Relaxed crystal structures

Zr3TiN (C2/m), relaxed in r2SCAN:
{"group": "C2/m", "cell": {"a": 7.331, "b": 10.107, "c": 6.07, "beta": 124.83}, "sites": [["Zr", "4i", 0.0729, 0, 0.3114], ["Zr", "8j", 0.2488, 0.2243, 0.7525], ["Ti", "4i", 0.4357, 0, 0.1745], ["N", "4i", 0.2581, 0, 0.7589]]}

KBa3N (P63/mmc), relaxed in r2SCAN:
{"group": "P6_3/mmc", "cell": {"a": 9.237, "c": 6.991}, "sites": [["K", "2c", "1/3", "2/3", 0.25], ["Ba", "6h", 0.8695, 0.739, 0.25], ["N", "2a", 0, 0, 0]]}

Zr3TiN (P21/m), relaxed in r2SCAN:
{"group": "P2_1/m", "cell": {"a": 5.549, "b": 3.22, "c": 10.152, "beta": 89.88}, "sites": [["Zr", "2e", 0.5856, 0.25, 0.1275], ["Zr", "2e", 0.9196, 0.25, 0.8691], ["Zr", "2e", 0.5802, 0.25, 0.6198], ["Ti", "2e", 0.9204, 0.25, 0.3845], ["N", "2e", 0.2503, 0.25, 0.0013]]}
